Relaxed structures from a DFT study of CH3C(C)C(CH)(CH3)O adsorbed on Ru(0001)

They can include metastable forms and reference structures, such as a clean host or a free molecule. Learned potentials proposed many of the starting structures, and made any amorphous part.

A slab (C6H7ORu64), relaxed in rev-vdW-DF2 with the first 32 atoms held:
78
Lattice="10.8425 0 0 -5.4212 9.3898 0 0 0 25" pbc="T T F"
Ru 0 1.565 6
Ru 2.711 1.565 6
Ru 5.421 1.565 6
Ru 8.132 1.565 6
Ru -1.355 3.912 6
Ru 1.355 3.912 6
Ru 4.066 3.912 6
Ru 6.777 3.912 6
Ru -2.711 6.26 6
Ru 0 6.26 6
Ru 2.711 6.26 6
Ru 5.421 6.26 6
Ru -4.066 8.607 6
Ru -1.355 8.607 6
Ru 1.355 8.607 6
Ru 4.066 8.607 6
Ru 1.355 0.783 8.138
Ru 4.066 0.783 8.138
Ru 6.777 0.783 8.138
Ru 9.487 0.783 8.138
Ru 0 3.13 8.138
Ru 2.711 3.13 8.138
Ru 5.421 3.13 8.138
Ru 8.132 3.13 8.138
Ru -1.355 5.477 8.138
Ru 1.355 5.477 8.138
Ru 4.066 5.477 8.138
Ru 6.777 5.477 8.138
Ru -2.711 7.825 8.138
Ru 0 7.825 8.138
Ru 2.711 7.825 8.138
Ru 5.421 7.825 8.138
Ru 2.7 6.264 10.244
Ru 1.355 8.601 10.245
Ru 0 1.556 10.287
Ru 2.719 1.555 10.267
Ru 5.435 1.563 10.274
Ru 8.144 1.557 10.288
Ru -1.348 3.913 10.272
Ru 1.364 3.918 10.274
Ru 4.079 3.886 10.253
Ru 6.79 3.915 10.289
Ru -2.71 6.248 10.279
Ru 0.013 6.255 10.273
Ru 5.428 6.261 10.261
Ru -4.055 8.618 10.256
Ru -1.348 8.605 10.277
Ru 4.062 8.603 10.251
Ru 1.398 0.815 12.325
Ru 4.082 0.783 12.328
Ru 6.767 0.784 12.335
Ru 0.015 3.149 12.338
Ru 2.72 3.089 12.319
Ru 5.439 3.109 12.328
Ru 8.154 3.127 12.333
Ru 4.086 5.42 12.32
Ru -1.322 5.473 12.341
Ru -2.674 7.842 12.316
Ru 0.012 7.847 12.329
Ru 9.495 0.776 12.367
Ru 1.297 5.429 12.435
Ru 6.729 5.492 12.398
Ru 5.54 7.818 12.384
Ru 2.698 7.851 12.456
C 2.685 6.216 13.646
C 4.14 8.308 13.849
O 6.043 6.903 14.14
H 4.124 9.287 14.411
C 3.787 5.933 14.496
C 4.697 7.147 14.736
H 3.179 3.969 15.135
C 3.827 4.791 15.475
H 4.851 4.402 15.591
C 4.917 7.516 16.189
H 5.542 8.419 16.248
H 3.47 5.113 16.469
H 5.43 6.704 16.722
H 3.952 7.716 16.68

A slab (C6H7ORu64), relaxed in rev-vdW-DF2 with the first 32 atoms held:
78
Lattice="10.8425 0 0 -5.4212 9.3898 0 0 0 25" pbc="T T F"
Ru 0 1.565 6
Ru 2.711 1.565 6
Ru 5.421 1.565 6
Ru 8.132 1.565 6
Ru -1.355 3.912 6
Ru 1.355 3.912 6
Ru 4.066 3.912 6
Ru 6.777 3.912 6
Ru -2.711 6.26 6
Ru 0 6.26 6
Ru 2.711 6.26 6
Ru 5.421 6.26 6
Ru -4.066 8.607 6
Ru -1.355 8.607 6
Ru 1.355 8.607 6
Ru 4.066 8.607 6
Ru 1.355 0.783 8.138
Ru 4.066 0.783 8.138
Ru 6.777 0.783 8.138
Ru 9.487 0.783 8.138
Ru 0 3.13 8.138
Ru 2.711 3.13 8.138
Ru 5.421 3.13 8.138
Ru 8.132 3.13 8.138
Ru -1.355 5.477 8.138
Ru 1.355 5.477 8.138
Ru 4.066 5.477 8.138
Ru 6.777 5.477 8.138
Ru -2.711 7.825 8.138
Ru 0 7.825 8.138
Ru 2.711 7.825 8.138
Ru 5.421 7.825 8.138
Ru 0.014 1.572 10.259
Ru 2.704 1.563 10.265
Ru 5.43 1.564 10.272
Ru 8.144 1.563 10.275
Ru -1.338 3.915 10.283
Ru 1.36 3.905 10.271
Ru 4.071 3.904 10.274
Ru 6.789 3.905 10.269
Ru -2.709 6.256 10.271
Ru 0.007 6.255 10.265
Ru 2.718 6.254 10.255
Ru 5.431 6.259 10.265
Ru -4.049 8.599 10.264
Ru -1.346 8.606 10.277
Ru 1.361 8.601 10.258
Ru 4.077 8.607 10.265
Ru 6.773 0.773 12.319
Ru 9.472 0.771 12.319
Ru 8.123 3.123 12.332
Ru 5.466 3.156 12.33
Ru -1.375 5.483 12.327
Ru 4.107 5.489 12.322
Ru 6.773 5.474 12.324
Ru -2.717 7.796 12.321
Ru 0.009 7.819 12.328
Ru 2.699 7.811 12.322
Ru 5.426 7.803 12.322
Ru 1.294 0.701 12.435
Ru 4.121 0.757 12.366
Ru 1.365 5.607 12.389
Ru -0.065 3.094 12.494
Ru 2.781 3.173 12.459
C 1.251 4.112 13.629
C 2.7 1.457 13.75
O 0.408 1.714 14.086
H 3.626 1.003 14.275
C 2.007 3.47 14.626
C 1.684 1.99 14.768
H 3.15 5.167 15.268
C 2.879 4.164 15.628
H 3.805 3.601 15.82
H 1.46 0.296 16.057
C 1.654 1.375 16.143
H 2.341 4.269 16.587
H 2.613 1.523 16.661
H 0.851 1.833 16.741

A slab (C6H7ORu64), relaxed in rev-vdW-DF2 with the first 32 atoms held:
78
Lattice="10.8425 0 0 -5.4212 9.3898 0 0 0 25" pbc="T T F"
Ru 0 1.565 6
Ru 2.711 1.565 6
Ru 5.421 1.565 6
Ru 8.132 1.565 6
Ru -1.355 3.912 6
Ru 1.355 3.912 6
Ru 4.066 3.912 6
Ru 6.777 3.912 6
Ru -2.711 6.26 6
Ru 0 6.26 6
Ru 2.711 6.26 6
Ru 5.421 6.26 6
Ru -4.066 8.607 6
Ru -1.355 8.607 6
Ru 1.355 8.607 6
Ru 4.066 8.607 6
Ru 1.355 0.783 8.138
Ru 4.066 0.783 8.138
Ru 6.777 0.783 8.138
Ru 9.487 0.783 8.138
Ru 0 3.13 8.138
Ru 2.711 3.13 8.138
Ru 5.421 3.13 8.138
Ru 8.132 3.13 8.138
Ru -1.355 5.477 8.138
Ru 1.355 5.477 8.138
Ru 4.066 5.477 8.138
Ru 6.777 5.477 8.138
Ru -2.711 7.825 8.138
Ru 0 7.825 8.138
Ru 2.711 7.825 8.138
Ru 5.421 7.825 8.138
Ru -1.342 3.917 10.237
Ru 1.355 8.593 10.234
Ru 0.005 1.568 10.265
Ru 2.702 1.56 10.273
Ru 5.419 1.561 10.268
Ru 8.136 1.562 10.278
Ru 1.364 3.896 10.276
Ru 4.066 3.907 10.276
Ru 6.791 3.915 10.266
Ru -2.704 6.255 10.267
Ru 0.005 6.266 10.28
Ru 2.706 6.257 10.274
Ru 5.424 6.257 10.273
Ru -4.061 8.605 10.267
Ru -1.334 8.598 10.275
Ru 4.063 8.611 10.282
Ru 1.36 0.769 12.323
Ru 4.007 0.796 12.328
Ru -0.001 3.142 12.322
Ru 2.707 3.124 12.332
Ru 5.398 3.148 12.328
Ru 1.347 5.424 12.332
Ru -1.365 5.479 12.334
Ru 4.045 5.487 12.33
Ru 6.782 5.503 12.329
Ru -2.682 7.822 12.337
Ru 5.42 7.794 12.33
Ru 9.496 0.775 12.39
Ru 6.709 0.861 12.412
Ru 8.117 3.126 12.377
Ru -0.055 7.778 12.42
Ru 2.796 7.769 12.397
C 1.422 8.535 13.615
C 7.327 2.22 14.013
O 9.206 0.69 14.336
C 6.8 0.148 14.612
H 6.524 2.726 14.592
C 7.995 1.121 14.88
H -0.679 9.119 15.111
C 5.616 0.238 15.542
H 5.341 1.276 15.783
C 8.24 1.496 16.336
H 8.997 2.292 16.362
H 0.451 9.123 16.491
H 7.329 1.861 16.828
H 8.625 0.625 16.885

A slab (C6H7ORu64), relaxed in rev-vdW-DF2 with the first 32 atoms held:
78
Lattice="10.8425 0 0 -5.4212 9.3898 0 0 0 25" pbc="T T F"
Ru 0 1.565 6
Ru 2.711 1.565 6
Ru 5.421 1.565 6
Ru 8.132 1.565 6
Ru -1.355 3.912 6
Ru 1.355 3.912 6
Ru 4.066 3.912 6
Ru 6.777 3.912 6
Ru -2.711 6.26 6
Ru 0 6.26 6
Ru 2.711 6.26 6
Ru 5.421 6.26 6
Ru -4.066 8.607 6
Ru -1.355 8.607 6
Ru 1.355 8.607 6
Ru 4.066 8.607 6
Ru 1.355 0.783 8.138
Ru 4.066 0.783 8.138
Ru 6.777 0.783 8.138
Ru 9.487 0.783 8.138
Ru 0 3.13 8.138
Ru 2.711 3.13 8.138
Ru 5.421 3.13 8.138
Ru 8.132 3.13 8.138
Ru -1.355 5.477 8.138
Ru 1.355 5.477 8.138
Ru 4.066 5.477 8.138
Ru 6.777 5.477 8.138
Ru -2.711 7.825 8.138
Ru 0 7.825 8.138
Ru 2.711 7.825 8.138
Ru 5.421 7.825 8.138
Ru 8.165 1.564 10.248
Ru -1.358 8.616 10.234
Ru 4.073 8.604 10.244
Ru 0.019 1.56 10.273
Ru 2.737 1.565 10.289
Ru 5.41 1.566 10.251
Ru -1.345 3.912 10.265
Ru 1.361 3.903 10.284
Ru 4.074 3.903 10.273
Ru 6.775 3.903 10.268
Ru 0.015 6.245 10.262
Ru -2.696 6.263 10.271
Ru 2.725 6.271 10.282
Ru 5.422 6.257 10.268
Ru -4.054 8.604 10.28
Ru 1.358 8.581 10.282
Ru 1.353 0.779 12.338
Ru 6.852 0.805 12.308
Ru 9.516 0.78 12.321
Ru 0.001 3.117 12.33
Ru 2.695 3.113 12.337
Ru 8.171 3.147 12.315
Ru -1.366 5.438 12.322
Ru 1.352 5.457 12.322
Ru 4.086 5.464 12.341
Ru 6.766 5.46 12.327
Ru -2.731 7.813 12.323
Ru 5.387 7.81 12.325
Ru 5.433 3.232 12.421
Ru -0.003 7.724 12.423
Ru 4.051 0.735 12.507
Ru 2.688 7.849 12.453
C 5.474 1.656 13.617
C 1.326 7.775 14.039
O -0.863 8.699 14.018
C 6.336 0.888 14.456
H 1.485 6.893 14.691
C 0.455 8.852 14.746
H 7.642 2.5 15.039
C 7.323 1.513 15.407
H 8.216 0.878 15.519
C 0.178 8.55 16.206
H -0.271 7.55 16.293
H 6.872 1.655 16.405
H -0.518 9.291 16.626
H 1.113 8.565 16.784

A slab (C6H7ORu64), relaxed in rev-vdW-DF2 with the first 32 atoms held:
78
Lattice="10.8425 0 0 -5.4212 9.3898 0 0 0 25" pbc="T T F"
Ru 0 1.565 6
Ru 2.711 1.565 6
Ru 5.421 1.565 6
Ru 8.132 1.565 6
Ru -1.355 3.912 6
Ru 1.355 3.912 6
Ru 4.066 3.912 6
Ru 6.777 3.912 6
Ru -2.711 6.26 6
Ru 0 6.26 6
Ru 2.711 6.26 6
Ru 5.421 6.26 6
Ru -4.066 8.607 6
Ru -1.355 8.607 6
Ru 1.355 8.607 6
Ru 4.066 8.607 6
Ru 1.355 0.783 8.138
Ru 4.066 0.783 8.138
Ru 6.777 0.783 8.138
Ru 9.487 0.783 8.138
Ru 0 3.13 8.138
Ru 2.711 3.13 8.138
Ru 5.421 3.13 8.138
Ru 8.132 3.13 8.138
Ru -1.355 5.477 8.138
Ru 1.355 5.477 8.138
Ru 4.066 5.477 8.138
Ru 6.777 5.477 8.138
Ru -2.711 7.825 8.138
Ru 0 7.825 8.138
Ru 2.711 7.825 8.138
Ru 5.421 7.825 8.138
Ru 0.011 1.539 10.244
Ru 1.384 3.904 10.226
Ru 2.711 1.571 10.276
Ru 5.427 1.566 10.271
Ru 8.131 1.579 10.273
Ru -1.359 3.906 10.264
Ru 4.063 3.907 10.28
Ru 6.791 3.898 10.257
Ru -2.723 6.256 10.256
Ru 0.013 6.258 10.272
Ru 2.711 6.256 10.274
Ru 5.427 6.26 10.278
Ru -4.055 8.594 10.273
Ru -1.345 8.602 10.268
Ru 1.362 8.604 10.28
Ru 4.069 8.591 10.278
Ru 1.363 0.732 12.328
Ru 9.483 0.738 12.319
Ru 4.058 0.798 12.338
Ru 6.772 0.795 12.338
Ru 5.419 3.124 12.335
Ru -1.377 5.537 12.324
Ru 4.086 5.492 12.334
Ru 6.755 5.471 12.329
Ru -2.72 7.847 12.315
Ru 2.709 7.81 12.335
Ru 5.426 7.819 12.332
Ru 0.026 7.86 12.332
Ru -0.051 3.044 12.352
Ru 2.769 3.104 12.432
Ru 1.33 5.508 12.394
Ru 8.194 3.139 12.463
C 1.322 3.813 13.632
C -1.202 3.189 14.044
O -1.381 5.607 14.286
C 0.799 4.614 14.649
H -1.271 2.305 14.707
C -0.757 4.452 14.838
H 2.645 5.438 15.38
C 1.601 5.319 15.701
H 1.18 6.313 15.918
C -1.168 4.369 16.307
H -2.251 4.189 16.358
H 1.591 4.741 16.642
H -0.647 3.544 16.816
H -0.946 5.311 16.827
